Relaxed structures from a DFT study of the reaction Si2H6(g) → SiH3* + SiH3* (dissociative adsorption) at the two atoms of one dimer (bare Si and bare Si) on otherwise H-covered Si0.75Ge0.25(001)-2×1, strained to the lattice of Si (−1.0%)

They can include metastable forms and reference structures, such as a clean host or a free molecule. Learned potentials proposed many of the starting structures, and made any amorphous part.

A slab (Ge27H52Si87), relaxed in r2SCAN+rVV10 with the first 64 atoms held:
166
Lattice="15.3748 0 0 0 15.3748 0 0 0 27.5" pbc="T T F"
H 1.922 0.796 6.033
H 5.766 0.796 6.033
H 9.609 0.796 6.033
H 13.453 0.758 6
H 1.922 3.047 6.033
H 5.766 3.047 6.033
H 9.609 3.047 6.033
H 13.453 3.085 6
H 1.922 4.64 6.033
H 5.766 4.64 6.033
H 9.609 4.602 6
H 13.453 4.602 6
H 1.922 6.891 6.033
H 5.766 6.891 6.033
H 9.609 6.929 6
H 13.453 6.929 6
H 1.922 8.446 6
H 5.766 8.483 6.033
H 9.609 8.483 6.033
H 13.453 8.483 6.033
H 5.766 10.735 6.033
H 9.609 10.735 6.033
H 13.453 10.735 6.033
H 1.922 10.773 6
H 1.922 12.327 6.033
H 5.766 12.327 6.033
H 9.609 12.327 6.033
H 13.453 12.327 6.033
H 1.922 14.579 6.033
H 5.766 14.579 6.033
H 9.609 14.579 6.033
H 13.453 14.579 6.033
Si 1.922 1.922 7.009
Si 5.766 1.922 7.009
Si 9.609 1.922 7.009
Ge 13.453 1.922 7.009
Si 1.922 5.766 7.009
Si 5.766 5.766 7.009
Ge 9.609 5.766 7.009
Ge 13.453 5.766 7.009
Ge 1.922 9.609 7.009
Si 5.766 9.609 7.009
Si 9.609 9.609 7.009
Si 13.453 9.609 7.009
Si 1.922 13.453 7.009
Si 5.766 13.453 7.009
Si 9.609 13.453 7.009
Si 13.453 13.453 7.009
Si 0 1.922 8.391
Ge 3.844 1.922 8.391
Si 7.687 1.922 8.391
Si 11.531 1.922 8.391
Ge 0 5.766 8.391
Si 3.844 5.766 8.391
Si 7.687 5.766 8.391
Si 11.531 5.766 8.391
Si 0 9.609 8.391
Si 3.844 9.609 8.391
Si 7.687 9.609 8.391
Si 11.531 9.609 8.391
Ge 0 13.453 8.391
Ge 3.844 13.453 8.391
Si 7.687 13.453 8.391
Si 11.531 13.453 8.391
Si 7.63 3.846 9.739
Si 11.573 3.844 9.74
Si 7.68 11.531 9.738
Si 11.551 11.533 9.736
Si 7.66 0 9.76
Si 15.348 0.024 9.776
Si 15.339 3.82 9.778
Si 3.856 3.869 9.772
Si 0.005 7.713 9.765
Si 3.864 7.689 9.753
Ge 7.659 7.685 9.795
Ge 11.552 7.687 9.779
Si 3.855 11.507 9.763
Si 15.367 11.503 9.767
Ge 3.876 15.371 9.844
Ge 11.563 15.373 9.792
Si 9.616 11.543 11.031
Si 1.883 0.003 11.105
Si 9.578 0 11.085
Si 1.911 3.843 11.063
Ge 9.597 3.85 11.06
Si 1.934 7.688 11.064
Si 9.614 7.695 11.125
Si 1.926 11.519 11.066
Si 13.486 0.006 11.235
Si 5.755 3.847 11.184
Si 13.439 3.816 11.202
Si 5.729 7.685 11.208
Ge 13.499 7.713 11.25
Ge 13.453 11.525 11.224
Ge 5.775 11.553 11.212
Si 5.812 15.353 11.25
Si 1.905 1.934 12.397
Si 9.609 1.908 12.41
Si 1.901 5.762 12.389
Si 9.652 5.78 12.438
Si 1.922 9.603 12.398
Si 9.674 9.645 12.381
Si 1.922 13.441 12.395
Si 9.6 13.445 12.375
Ge 5.74 1.934 12.644
Si 13.419 1.918 12.617
Ge 5.724 5.764 12.644
Si 13.494 13.475 12.628
Ge 13.435 5.729 12.678
Ge 5.77 9.58 12.674
Si 13.442 9.622 12.7
Si 5.789 13.467 12.674
Ge 0.064 1.932 13.92
Si 3.69 1.945 13.9
Si 11.423 1.926 13.886
Si 0.118 5.763 13.911
Si 3.681 5.754 13.917
Si 11.424 9.535 13.942
Si 0.109 9.61 13.897
Si 3.709 9.578 13.922
Si 7.862 9.654 13.877
Si 0.116 13.436 13.897
Si 7.821 13.433 13.905
Si 3.743 13.455 13.876
Ge 11.453 13.45 13.892
Ge 7.801 1.903 13.963
Ge 7.798 5.776 13.975
Si 11.406 5.846 13.971
Si 8.784 7.751 14.862
Si 10.835 0.019 15.136
Si 3.096 3.841 15.143
Si 10.93 3.86 15.133
Si 0.683 7.69 15.127
Si 3.082 7.671 15.132
Si 0.687 11.523 15.133
Si 8.459 11.534 15.133
Si 10.86 11.489 15.129
Si 0.683 15.343 15.14
Ge 3.123 -0.001 15.155
Si 0.703 3.87 15.164
Ge 3.131 11.532 15.16
Si 8.436 15.32 15.163
Ge 8.501 3.833 15.261
Si 11.069 7.705 15.432
H 5.988 9.009 16.396
H 11.394 0.017 16.521
H 3.645 3.818 16.531
H 11.504 3.806 16.511
H 0.142 7.69 16.517
H 3.609 7.667 16.531
H 0.138 11.525 16.521
H 7.888 11.503 16.515
H 11.382 11.528 16.528
H 0.138 15.329 16.529
H 0.166 3.883 16.556
H 5.596 5.391 16.613
H 8.1 7.84 16.59
H 3.697 11.549 16.589
H 7.901 15.293 16.556
H 3.695 15.37 16.58
H 7.954 3.841 16.697
Si 6.79 8.186 17.331
Si 5.848 6.122 17.878
H 7.249 9.003 18.482
H 4.58 6.319 18.619
H 6.813 5.372 18.718

A slab (Ge27H52Si87), relaxed in r2SCAN+rVV10 with the first 64 atoms held:
166
Lattice="15.3748 0 0 0 15.3748 0 0 0 27.5" pbc="T T F"
H 1.922 0.796 6.033
H 5.766 0.796 6.033
H 9.609 0.796 6.033
H 13.453 0.758 6
H 1.922 3.047 6.033
H 5.766 3.047 6.033
H 9.609 3.047 6.033
H 13.453 3.085 6
H 1.922 4.64 6.033
H 5.766 4.64 6.033
H 9.609 4.602 6
H 13.453 4.602 6
H 1.922 6.891 6.033
H 5.766 6.891 6.033
H 9.609 6.929 6
H 13.453 6.929 6
H 1.922 8.446 6
H 5.766 8.483 6.033
H 9.609 8.483 6.033
H 13.453 8.483 6.033
H 5.766 10.735 6.033
H 9.609 10.735 6.033
H 13.453 10.735 6.033
H 1.922 10.773 6
H 1.922 12.327 6.033
H 5.766 12.327 6.033
H 9.609 12.327 6.033
H 13.453 12.327 6.033
H 1.922 14.579 6.033
H 5.766 14.579 6.033
H 9.609 14.579 6.033
H 13.453 14.579 6.033
Si 1.922 1.922 7.009
Si 5.766 1.922 7.009
Si 9.609 1.922 7.009
Ge 13.453 1.922 7.009
Si 1.922 5.766 7.009
Si 5.766 5.766 7.009
Ge 9.609 5.766 7.009
Ge 13.453 5.766 7.009
Ge 1.922 9.609 7.009
Si 5.766 9.609 7.009
Si 9.609 9.609 7.009
Si 13.453 9.609 7.009
Si 1.922 13.453 7.009
Si 5.766 13.453 7.009
Si 9.609 13.453 7.009
Si 13.453 13.453 7.009
Si 0 1.922 8.391
Ge 3.844 1.922 8.391
Si 7.687 1.922 8.391
Si 11.531 1.922 8.391
Ge 0 5.766 8.391
Si 3.844 5.766 8.391
Si 7.687 5.766 8.391
Si 11.531 5.766 8.391
Si 0 9.609 8.391
Si 3.844 9.609 8.391
Si 7.687 9.609 8.391
Si 11.531 9.609 8.391
Ge 0 13.453 8.391
Ge 3.844 13.453 8.391
Si 7.687 13.453 8.391
Si 11.531 13.453 8.391
Si 7.629 3.845 9.734
Si 11.577 3.844 9.739
Si 7.676 11.533 9.733
Si 11.55 11.532 9.738
Si 7.659 0 9.759
Si 15.35 0.025 9.776
Si 15.34 3.82 9.779
Si 3.854 3.868 9.77
Si 0.003 7.713 9.767
Si 3.865 7.689 9.754
Ge 7.664 7.685 9.798
Ge 11.552 7.688 9.785
Si 3.851 11.508 9.762
Si 15.367 11.504 9.767
Ge 3.875 15.371 9.844
Ge 11.565 15.373 9.793
Si 9.608 11.543 11.026
Si 1.884 0.006 11.108
Si 1.911 3.845 11.064
Ge 9.596 3.846 11.051
Si 1.933 7.69 11.064
Si 9.617 7.693 11.141
Si 1.924 11.521 11.067
Si 9.578 15.372 11.081
Si 13.489 0.008 11.237
Si 5.754 3.841 11.175
Si 13.443 3.817 11.206
Si 5.732 7.687 11.207
Ge 13.454 11.526 11.226
Ge 5.772 11.558 11.205
Si 5.812 15.353 11.248
Ge 13.499 7.709 11.259
Si 1.909 1.938 12.402
Si 9.607 1.906 12.402
Si 1.901 5.764 12.388
Si 9.65 5.765 12.444
Si 1.922 9.605 12.397
Si 9.656 9.652 12.393
Si 1.922 13.443 12.395
Si 9.598 13.443 12.371
Ge 5.739 1.933 12.641
Si 13.427 1.919 12.621
Ge 5.722 5.755 12.629
Si 13.498 13.476 12.63
Ge 13.451 5.726 12.695
Ge 5.762 9.59 12.666
Si 13.456 9.623 12.706
Si 5.788 13.468 12.672
Ge 0.072 1.939 13.93
Si 11.422 1.921 13.875
Si 3.694 1.951 13.904
Si 0.135 5.766 13.932
Si 3.687 5.758 13.902
Si 0.12 9.609 13.91
Si 3.709 9.585 13.915
Si 11.428 9.576 13.934
Si 7.829 9.673 13.904
Si 0.119 13.438 13.9
Si 7.821 13.432 13.901
Si 3.743 13.457 13.876
Ge 11.452 13.455 13.886
Ge 7.801 1.896 13.955
Ge 7.777 5.736 13.979
Si 11.411 5.806 13.978
Si 8.778 7.73 14.72
Si 10.832 0.02 15.132
Si 3.123 3.853 15.148
Si 0.726 7.694 15.137
Si 3.124 7.673 15.134
Si 0.693 11.527 15.138
Si 10.858 11.509 15.143
Si 0.688 15.346 15.143
Ge 3.128 0.002 15.156
Si 10.922 3.83 15.152
Si 0.725 3.873 15.181
Ge 3.136 11.535 15.161
Si 8.457 11.549 15.153
Si 8.435 15.317 15.158
Ge 8.493 3.808 15.279
Si 10.988 7.712 15.326
H 11.396 0.02 16.514
H 11.511 3.736 16.519
H 3.704 3.856 16.522
H 0.209 7.701 16.535
H 3.679 7.663 16.52
H 0.142 11.53 16.525
H 7.889 11.536 16.533
H 11.39 11.549 16.537
H 0.144 15.33 16.532
H 0.185 3.879 16.572
H 3.705 11.551 16.586
H 7.898 15.293 16.551
H 3.701 15.369 16.58
H 7.919 3.826 16.701
H 13.306 5.903 16.666
H 9.969 5.602 17.693
H 13.345 8.063 17.759
Si 13.022 6.626 17.935
Si 10.804 6.361 18.659
H 10.174 7.685 18.892
H 13.95 6.077 18.965
H 10.789 5.61 19.946

A slab (Ge27H52Si87), relaxed in r2SCAN+rVV10 with the first 64 atoms held:
166
Lattice="15.3748 0 0 0 15.3748 0 0 0 27.5" pbc="T T F"
H 1.922 0.796 6.033
H 5.766 0.796 6.033
H 9.609 0.796 6.033
H 13.453 0.758 6
H 1.922 3.047 6.033
H 5.766 3.047 6.033
H 9.609 3.047 6.033
H 13.453 3.085 6
H 1.922 4.64 6.033
H 5.766 4.64 6.033
H 9.609 4.602 6
H 13.453 4.602 6
H 1.922 6.891 6.033
H 5.766 6.891 6.033
H 9.609 6.929 6
H 13.453 6.929 6
H 1.922 8.446 6
H 5.766 8.483 6.033
H 9.609 8.483 6.033
H 13.453 8.483 6.033
H 5.766 10.735 6.033
H 9.609 10.735 6.033
H 13.453 10.735 6.033
H 1.922 10.773 6
H 1.922 12.327 6.033
H 5.766 12.327 6.033
H 9.609 12.327 6.033
H 13.453 12.327 6.033
H 1.922 14.579 6.033
H 5.766 14.579 6.033
H 9.609 14.579 6.033
H 13.453 14.579 6.033
Si 1.922 1.922 7.009
Si 5.766 1.922 7.009
Si 9.609 1.922 7.009
Ge 13.453 1.922 7.009
Si 1.922 5.766 7.009
Si 5.766 5.766 7.009
Ge 9.609 5.766 7.009
Ge 13.453 5.766 7.009
Ge 1.922 9.609 7.009
Si 5.766 9.609 7.009
Si 9.609 9.609 7.009
Si 13.453 9.609 7.009
Si 1.922 13.453 7.009
Si 5.766 13.453 7.009
Si 9.609 13.453 7.009
Si 13.453 13.453 7.009
Si 0 1.922 8.391
Ge 3.844 1.922 8.391
Si 7.687 1.922 8.391
Si 11.531 1.922 8.391
Ge 0 5.766 8.391
Si 3.844 5.766 8.391
Si 7.687 5.766 8.391
Si 11.531 5.766 8.391
Si 0 9.609 8.391
Si 3.844 9.609 8.391
Si 7.687 9.609 8.391
Si 11.531 9.609 8.391
Ge 0 13.453 8.391
Ge 3.844 13.453 8.391
Si 7.687 13.453 8.391
Si 11.531 13.453 8.391
Si 7.628 3.844 9.734
Si 11.575 3.844 9.738
Si 7.676 11.532 9.734
Si 11.548 11.532 9.737
Si 7.661 0 9.761
Si 15.349 0.025 9.777
Si 15.341 3.819 9.777
Si 3.854 3.868 9.77
Si 0.003 7.713 9.765
Si 3.865 7.689 9.753
Ge 7.662 7.685 9.798
Ge 11.55 7.688 9.784
Si 3.852 11.508 9.763
Si 15.367 11.504 9.766
Ge 3.876 15.371 9.844
Ge 11.565 15.373 9.793
Si 9.608 11.543 11.027
Si 1.885 0.006 11.107
Si 9.58 -0.001 11.085
Si 1.911 3.844 11.063
Ge 9.595 3.846 11.05
Si 1.933 7.691 11.063
Si 9.615 7.695 11.14
Si 1.924 11.521 11.067
Si 13.488 0.009 11.238
Si 5.753 3.843 11.178
Si 13.443 3.814 11.202
Si 5.732 7.687 11.209
Ge 13.454 11.528 11.222
Ge 5.772 11.555 11.209
Si 5.813 15.352 11.249
Ge 13.499 7.711 11.255
Si 1.91 1.937 12.401
Si 9.611 1.909 12.407
Si 1.902 5.765 12.385
Si 9.644 5.767 12.442
Si 1.921 9.604 12.397
Si 9.655 9.652 12.395
Si 1.922 13.443 12.395
Si 9.598 13.443 12.372
Ge 5.74 1.933 12.642
Si 13.424 1.92 12.623
Ge 5.72 5.759 12.634
Si 13.497 13.476 12.629
Ge 13.45 5.723 12.683
Ge 5.761 9.586 12.673
Si 13.453 9.626 12.7
Si 5.789 13.467 12.674
Ge 0.071 1.938 13.927
Si 11.423 1.925 13.887
Si 3.694 1.951 13.905
Si 0.131 5.765 13.92
Si 3.682 5.762 13.907
Si 0.115 9.61 13.904
Si 3.704 9.581 13.921
Si 11.429 9.572 13.931
Si 7.832 9.668 13.911
Si 0.118 13.439 13.898
Si 7.822 13.43 13.904
Si 3.743 13.457 13.876
Ge 11.453 13.453 13.886
Ge 7.803 1.898 13.956
Ge 7.777 5.741 13.985
Si 11.413 5.806 13.963
Si 8.796 7.727 14.725
Si 10.833 0.018 15.135
Si 3.119 3.854 15.147
Si 0.702 7.693 15.136
Si 3.105 7.673 15.143
Si 0.69 11.527 15.136
Si 10.861 11.505 15.143
Si 0.687 15.346 15.142
Ge 3.127 0.002 15.156
Si 10.922 3.843 15.155
Si 0.722 3.874 15.174
Ge 3.132 11.535 15.162
Si 8.46 11.546 15.156
Si 8.435 15.317 15.159
Ge 8.492 3.811 15.28
Si 11.012 7.703 15.324
H 11.394 0.013 16.517
H 11.509 3.79 16.527
H 3.697 3.856 16.523
H 0.149 7.693 16.522
H 3.659 7.662 16.529
H 0.137 11.529 16.522
H 7.894 11.535 16.537
H 11.395 11.547 16.536
H 0.142 15.331 16.53
H 0.177 3.885 16.563
H 3.7 11.552 16.588
H 7.898 15.294 16.551
H 3.699 15.369 16.58
H 7.916 3.824 16.701
H 9.586 5.79 17.721
H 8.658 7.996 18.008
H 12.789 7.011 18.156
H 11.875 9.256 18.188
Si 9.611 7.004 18.577
Si 11.773 7.898 18.776
H 9.104 6.614 19.923
H 12.094 8.007 20.228
